Relaxed point defects in CeTh3O8 (Pm-3m)

Each is one defect in a periodic cell, named by the atoms that it adds and removes. Nearby atoms may have rearranged, and its site needn't be the most stable one. Unless it was free, the lattice is the bulk crystal's, which may come from another functional.

O in place of one Th atom (Ce4O33Th11, charge -3, atomic moments summing to 0.9 μB), loosely relaxed in r2SCAN:
48
Lattice="5.5631 -5.5631 -5.5631 5.5631 5.5631 -5.5631 5.5631 -5.5631 5.5631" pbc="T T T"
O 9.752 -1.297 -9.746
Th 8.33 -0.047 -8.242
O 12.503 -4.14 -6.952
O 9.747 -4.171 -6.932
O 15.299 -4.241 -6.867
O 9.725 -1.449 -6.939
O 12.496 -1.418 -6.947
O 6.938 1.362 -6.929
O 9.655 1.205 -6.772
Th 8.318 -2.802 -5.51
Ce 5.577 -0.038 -5.498
O 7.121 -4.436 -4.337
O 5.197 -3.184 -4.265
O 7.034 -1.262 -4.296
O 9.807 -4.196 -4.157
O 12.611 -4.202 -4.158
O 9.748 -1.417 -4.158
O 12.484 -1.412 -4.177
O 6.924 1.379 -4.162
O 4.17 1.466 -4.154
O 6.953 4.099 -4.19
O 9.762 -6.978 -4.144
O 12.512 -6.993 -4.104
O 4.24 -4.192 -4.095
O 9.74 1.373 -4.104
Th 8.336 -5.566 -2.756
Th 11.139 -2.815 -2.786
Th 2.823 -0.017 -2.762
Th 8.301 -0.049 -2.76
Th 5.555 2.777 -2.782
O 9.731 -6.992 -1.416
O 12.494 -6.973 -1.378
O 9.769 -4.21 -1.369
O 9.783 -1.437 -1.387
O 12.504 -1.407 -1.384
O 7.041 -4.33 -1.239
O 4.105 -1.268 -1.248
O 7.036 -1.252 -1.213
Th 8.331 -8.302 -0.017
Ce 5.57 -5.525 -0.02
Th 2.846 -2.806 -0.006
Th 8.301 -2.794 -0.013
Ce 0.082 -0.055 -0.027
Ce 5.565 -0.072 -0.036
O 9.581 -6.722 1.22
O 6.924 -4.199 1.421
Th 5.553 -2.817 2.812
O 6.945 -4.207 4.16

O in place of one Th atom (Ce4O33Th11, charge +1, atomic moments summing to 0.9 μB), loosely relaxed in r2SCAN:
48
Lattice="5.5631 -5.5631 -5.5631 5.5631 5.5631 -5.5631 5.5631 -5.5631 5.5631" pbc="T T T"
Th 8.33 -0.038 -8.281
O 9.737 -4.14 -6.96
O 12.508 -1.479 -6.995
O 9.733 -1.447 -6.997
O 6.949 -4.25 -6.805
O 15.286 -4.256 -6.837
O 9.652 1.191 -6.782
Th 13.825 -2.792 -5.628
Th 8.384 -2.715 -5.599
Ce 5.641 0.036 -5.576
O 6.948 -6.828 -4.254
O 7.017 -1.229 -4.343
O 15.3 -6.874 -4.249
O 9.624 -4.191 -4.19
O 12.571 -4.205 -4.204
O 9.776 -1.387 -4.221
O 6.96 1.457 -4.213
O 9.75 -6.963 -4.115
O 6.66 -4.05 -4.033
O 4.465 -4.042 -4.043
O 5.564 -3.467 -3.5
Th 8.318 -0.006 -2.85
Th 11.12 -2.829 -2.836
Th 5.561 2.779 -2.821
Th 8.372 -5.607 -2.695
Th 2.809 -0.006 -2.728
O 12.524 -6.96 -1.436
O 9.799 -4.211 -1.397
O 12.505 -4.196 -1.418
O 6.893 -1.376 -1.355
O 9.696 -1.448 -1.439
O 12.474 -1.44 -1.441
O 6.931 1.337 -1.416
O 9.719 -6.966 -1.349
O 4.166 -1.274 -1.279
O 7.064 -4.371 -1.207
Ce 11.113 -0.198 -0.158
Ce 5.558 -5.522 -0.028
Th 8.304 -2.87 0.009
Th 2.866 -2.803 -0.033
Ce 5.491 -0.039 -0.003
O 6.999 -6.951 1.335
O 9.734 -6.891 1.303
O 9.746 -4.194 1.368
O 6.939 -1.405 1.363
O 4.189 -4.172 1.464
O 6.951 -4.18 1.499
Th 5.563 -2.813 2.808

Ce in place of one O atom (Ce5O31Th12, charge +6), loosely relaxed in r2SCAN:
48
Lattice="5.5631 -5.5631 -5.5631 5.5631 5.5631 -5.5631 5.5631 -5.5631 5.5631" pbc="T T T"
O 9.776 -1.354 -9.758
Ce 11.098 -0.025 -8.245
O 9.742 -4.17 -6.951
O 6.957 -1.383 -6.953
O 9.754 -1.376 -6.962
O 6.945 -4.182 -6.867
O 12.492 -4.185 -6.937
O 6.947 1.366 -6.937
Ce 11.134 -5.544 -5.553
Th 8.409 -2.718 -5.63
Ce 5.584 0.009 -5.553
Ce 11.099 -0.031 -5.237
O 6.94 -6.388 -4.196
O 4.701 -4.187 -4.2
O 9.723 -4.162 -4.211
O 12.55 -4.164 -4.203
O 6.964 -1.405 -4.213
O 9.753 -1.372 -4.187
O 12.477 -1.371 -4.182
O 9.757 1.346 -4.183
O 6.964 1.432 -4.204
Th 13.63 -5.581 -2.79
Th 11.136 -2.803 -2.786
Th 8.323 0.009 -2.788
Th 5.545 2.501 -2.784
Th 8.721 -5.624 -2.734
Th 5.501 -2.406 -2.739
O 7.015 -4.114 -1.959
O 9.703 -1.423 -1.454
O 6.989 -6.897 -1.441
O 4.23 -4.136 -1.44
O 12.487 -1.426 -1.412
O 9.698 1.363 -1.417
O 9.847 -6.994 -1.329
O 9.819 -4.195 -1.311
O 4.134 -1.282 -1.332
O 6.93 -1.311 -1.316
Ce 11.051 -0.07 -0.334
Th 8.359 -8.318 -0.031
Th 2.813 -2.771 -0.036
Th 8.369 -2.757 -0.018
O 6.939 -4.188 1.315
O 9.675 -6.891 1.371
O 9.738 -4.199 1.384
O 4.233 -1.452 1.371
O 6.931 -1.391 1.379
Th 8.313 -5.54 2.789
Th 5.587 -2.812 2.787

Ce in place of one O atom (Ce5O31Th12, charge +5, atomic moments summing to 0.9 μB), loosely relaxed in r2SCAN:
48
Lattice="5.5631 -5.5631 -5.5631 5.5631 5.5631 -5.5631 5.5631 -5.5631 5.5631" pbc="T T T"
O 9.769 -1.36 -9.764
Ce 11.102 -0.022 -8.253
O 9.736 -4.166 -6.955
O 6.961 -1.389 -6.957
O 9.745 -1.385 -6.959
O 6.947 -4.18 -6.861
O 6.947 1.369 -6.941
Ce 11.136 -5.544 -5.555
Th 8.414 -2.714 -5.624
Ce 5.585 0.011 -5.554
Ce 11.1 -0.03 -5.266
O 6.967 -6.42 -4.214
O 4.66 -4.161 -4.214
O 9.716 -4.17 -4.209
O 12.551 -4.171 -4.199
O 6.957 -1.413 -4.211
O 9.739 -1.386 -4.177
O 12.495 -1.391 -4.171
O 4.177 1.371 -4.175
O 6.957 1.435 -4.2
O 9.739 1.364 -4.173
Th 13.64 -5.581 -2.785
Th 11.135 -2.797 -2.797
Th 8.328 0.009 -2.799
Th 5.544 2.512 -2.779
Th 8.712 -5.631 -2.726
Th 5.494 -2.413 -2.731
O 7.039 -4.09 -1.962
O 9.699 -1.426 -1.453
O 7.01 -6.914 -1.442
O 4.212 -4.113 -1.44
O 12.486 -1.428 -1.416
O 6.933 1.378 -1.378
O 9.696 1.362 -1.421
O 9.853 -7.002 -1.33
O 9.818 -4.192 -1.315
O 4.126 -1.278 -1.332
O 6.934 -1.313 -1.32
Ce 11.05 -0.071 -0.324
Th 8.361 -8.319 -0.023
Th 2.811 -2.768 -0.025
Th 8.366 -2.761 -0.015
O 6.955 -4.172 1.331
O 9.679 -6.885 1.376
O 4.239 -1.449 1.377
O 6.937 -1.39 1.384
Th 8.307 -5.539 2.779
Th 5.588 -2.82 2.778

Th in place of one O atom (Ce4O31Th13, charge +6), loosely relaxed in r2SCAN:
48
Lattice="5.5631 -5.5631 -5.5631 5.5631 5.5631 -5.5631 5.5631 -5.5631 5.5631" pbc="T T T"
O 9.781 -1.349 -9.773
Th 11.1 -0.022 -8.252
O 6.941 -4.185 -6.871
O 12.491 -4.19 -6.931
O 6.946 -1.391 -6.947
O 9.737 -1.393 -6.94
O 6.943 1.365 -6.931
Th 8.4 -2.727 -5.622
Ce 5.584 0.009 -5.55
Ce 11.133 -5.545 -5.55
Ce 11.091 -0.039 -5.198
O 6.996 -6.402 -4.249
O 9.73 -4.167 -4.211
O 12.542 -4.172 -4.197
O 4.68 -4.133 -4.248
O 6.959 -1.398 -4.213
O 9.745 -1.381 -4.175
O 12.474 -1.38 -4.178
O 9.75 1.343 -4.179
O 6.956 1.426 -4.197
Th 13.597 -5.589 -2.779
Th 11.135 -2.807 -2.786
Th 8.319 0.008 -2.788
Th 5.537 2.47 -2.774
Th 8.743 -5.629 -2.734
Th 5.497 -2.383 -2.738
O 7.072 -4.059 -1.971
O 9.697 -1.429 -1.459
O 7.016 -6.904 -1.436
O 4.223 -4.106 -1.433
O 12.482 -1.426 -1.428
O 4.17 1.383 -1.382
O 9.698 1.357 -1.432
O 9.858 -7.003 -1.325
O 9.832 -4.202 -1.307
O 4.125 -1.271 -1.328
O 6.925 -1.299 -1.312
Ce 11.048 -0.073 -0.354
Th 8.373 -8.325 -0.023
Th 2.804 -2.757 -0.026
Th 8.366 -2.762 -0.023
O 6.934 -4.192 1.315
O 9.674 -6.874 1.373
O 9.733 -4.197 1.386
O 4.251 -1.455 1.374
O 6.933 -1.397 1.382
Th 8.305 -5.537 2.783
Th 5.589 -2.82 2.782

One O vacancy (Ce9O71Th27, charge +2), relaxed in r2SCAN:
107
Lattice="0 -5.5631 -11.1262 -11.1262 0 5.5631 -5.5631 11.1262 0" pbc="T T T"
O -1.153 -4.195 -9.758
O -4.174 -1.352 -9.764
O -4.179 1.463 -9.752
O -6.967 4.161 -9.778
Th -5.527 -2.778 -8.373
Th -5.569 2.801 -8.35
Th -2.799 0.03 -8.347
Th -8.329 5.558 -8.344
O -6.917 -4.169 -6.957
O -9.722 -1.363 -6.951
O -6.921 -1.36 -6.968
O -6.934 1.398 -6.958
O -6.936 4.19 -6.955
O -4.18 -4.197 -6.949
O -4.184 -1.374 -6.948
O -1.409 -1.368 -6.924
O -9.754 1.38 -6.94
O -4.189 1.391 -6.945
O -12.509 4.189 -6.932
O -9.74 4.19 -6.946
O -4.166 4.168 -6.924
O -6.958 6.954 -6.927
Th -2.819 -2.79 -5.55
Th -8.248 -2.693 -5.641
Ce -11.143 0.004 -5.578
Ce -5.545 0.026 -5.568
Th -13.904 2.795 -5.57
Th -8.343 2.761 -5.564
Ce -11.124 5.539 -5.578
Ce -5.584 5.536 -5.568
Th -2.774 2.76 -5.535
O -9.716 -1.6 -4.153
O -12.515 -1.36 -4.165
O -6.914 -1.357 -4.208
O -4.193 -1.398 -4.18
O -1.386 -1.391 -4.187
O -9.749 1.287 -4.181
O -12.505 1.383 -4.193
O -6.946 1.376 -4.181
O -4.181 1.366 -4.186
O -9.742 4.141 -4.189
O -12.483 4.164 -4.162
O -6.938 4.177 -4.2
O -4.186 4.176 -4.181
O -15.319 4.404 -4.194
O -9.835 6.912 -4.192
O -6.977 6.922 -4.188
O -12.714 6.958 -4.16
Th -8.333 -0.026 -2.769
Th -2.809 -0.014 -2.797
Th -11.1 2.737 -2.772
Th -5.563 2.775 -2.775
Th -8.357 5.538 -2.781
Th -11.149 8.332 -2.775
Th -5.574 8.312 -2.817
Th -11.206 -2.691 -2.685
Th -13.813 5.478 -2.687
O -15.286 6.958 -1.587
O -6.959 -1.408 -1.388
O -4.209 -1.396 -1.385
O -1.398 1.348 -1.397
O -12.501 1.37 -1.37
O -6.941 1.352 -1.379
O -4.184 1.371 -1.37
O -12.484 4.152 -1.356
O -9.738 4.165 -1.373
O -6.938 4.169 -1.387
O -4.164 4.172 -1.378
O -9.75 6.927 -1.385
O -6.945 6.922 -1.388
O -4.18 6.938 -1.405
O -6.968 9.716 -1.402
O -9.775 -1.358 -1.342
O -9.733 1.366 -1.349
O -12.48 6.907 -1.344
Ce -5.665 11.018 -0.105
Ce -11.127 0.008 0.039
Ce -5.553 -0.008 -0.001
Th -8.329 2.774 0.01
Th -2.759 2.79 -0.011
Ce -11.102 5.546 0.029
Ce -5.566 5.563 -0.019
Th -13.905 8.344 -0.009
Th -8.37 8.315 -0.01
O -15.336 6.927 1.293
O -9.74 -1.386 1.388
O -12.49 1.372 1.393
O -6.905 1.365 1.378
O -4.093 1.396 1.382
O -12.492 4.168 1.406
O -9.742 4.178 1.387
O -6.931 4.183 1.368
O -12.515 6.943 1.392
O -9.752 6.939 1.377
O -6.936 6.942 1.369
O -12.519 9.742 1.383
O -9.756 9.751 1.38
O -9.727 1.383 1.467
Th -8.333 -0.009 2.796
Th -11.12 2.784 2.809
Th -13.913 5.56 2.77
Th -8.334 5.581 2.758
Th -11.127 8.342 2.78
O -12.491 4.183 4.192
O -12.511 6.941 4.198
O -15.338 9.72 4.16
O -9.751 1.365 4.407

One interstitial O atom (Ce9O73Th27, charge -2), loosely relaxed in r2SCAN:
109
Lattice="0 -5.5631 -11.1262 -11.1262 0 5.5631 -5.5631 11.1262 0" pbc="T T T"
O -1.385 -4.18 -9.736
O -4.188 -1.382 -9.744
O -4.18 1.372 -9.745
O -6.943 4.175 -9.746
Th -5.576 -2.785 -8.33
Th -8.338 -0.013 -8.332
Th -2.766 -0.018 -8.343
Th -5.549 2.787 -8.345
Th -8.329 5.57 -8.34
O -9.734 -1.394 -6.955
O -6.95 -4.18 -6.949
O -4.179 -4.186 -6.944
O -6.949 -1.391 -6.949
O -4.18 -1.386 -6.946
O -1.386 -1.392 -6.946
O -9.745 1.374 -6.945
O -6.94 1.378 -6.948
O -4.171 1.379 -6.948
O -12.504 4.176 -6.941
O -9.737 4.173 -6.948
O -6.941 4.174 -6.941
O -4.173 4.173 -6.947
O -6.947 6.944 -6.945
Th -2.779 -2.785 -5.559
Ce -11.134 0.009 -5.571
Ce -5.549 0.008 -5.571
Th -8.345 2.763 -5.552
Ce -11.112 5.548 -5.572
Th -8.343 -2.788 -5.468
Th -13.905 2.791 -5.544
Ce -5.571 5.548 -5.55
O -9.834 -4.277 -4.269
O -9.834 -1.296 -4.273
O -6.852 -1.292 -4.273
O -12.413 6.849 -4.273
O -12.513 -1.393 -4.172
O -4.174 -1.386 -4.177
O -1.377 -1.384 -4.177
O -12.507 1.376 -4.178
O -9.739 1.382 -4.175
O -6.948 1.384 -4.174
O -4.179 1.384 -4.18
O -15.3 4.172 -4.171
O -12.509 4.171 -4.171
O -9.741 4.178 -4.184
O -6.951 4.176 -4.173
O -4.185 4.177 -4.175
O -9.736 6.947 -4.174
O -6.94 6.942 -4.176
Th -11.033 -2.786 -2.776
O -8.336 -2.786 -2.778
Th -5.652 -2.783 -2.782
Th -8.345 -0.095 -2.78
Th -2.792 -0.013 -2.782
Th -11.122 2.778 -2.779
Th -5.573 2.77 -2.774
Th -8.355 5.575 -2.779
Th -13.902 5.651 -2.777
Th -5.545 8.341 -2.793
O -4.173 -1.389 -1.386
O -12.507 1.377 -1.378
O -9.738 1.382 -1.383
O -6.949 1.386 -1.385
O -4.178 1.382 -1.377
O -1.382 1.378 -1.38
O -12.507 4.171 -1.381
O -9.736 4.178 -1.385
O -6.939 4.187 -1.374
O -4.183 4.184 -1.373
O -9.733 6.949 -1.385
O -6.934 6.94 -1.378
O -4.181 6.941 -1.372
O -6.943 9.736 -1.386
O -9.834 -1.295 -1.289
O -6.85 -1.29 -1.288
O -12.41 6.85 -1.286
O -15.395 6.85 -1.286
Th -13.903 8.344 -0.089
Ce -11.135 0.008 0.012
Ce -5.549 0.008 0.014
Th -13.902 2.794 -0.007
Th -8.341 2.765 -0.013
Th -2.769 2.782 0.012
Ce -11.11 5.546 0.016
Ce -5.56 5.562 0.001
Th -8.352 8.338 -0.009
Ce -5.571 11.114 -0.01
O -9.735 -1.385 1.39
O -12.507 1.382 1.388
O -9.739 1.387 1.387
O -6.943 1.381 1.381
O -4.176 1.386 1.39
O -12.508 4.177 1.391
O -9.749 4.184 1.372
O -6.946 4.177 1.38
O -15.296 6.949 1.392
O -12.51 6.948 1.393
O -9.736 6.944 1.387
O -6.935 6.934 1.377
O -12.507 9.738 1.389
O -9.738 9.747 1.382
Th -8.34 -0.003 2.784
Th -11.115 2.775 2.799
Th -13.907 5.57 2.775
Th -11.132 8.344 2.769
O -9.739 1.38 4.18
O -12.505 4.183 4.185
O -12.511 6.949 4.184
O -15.304 9.738 4.185
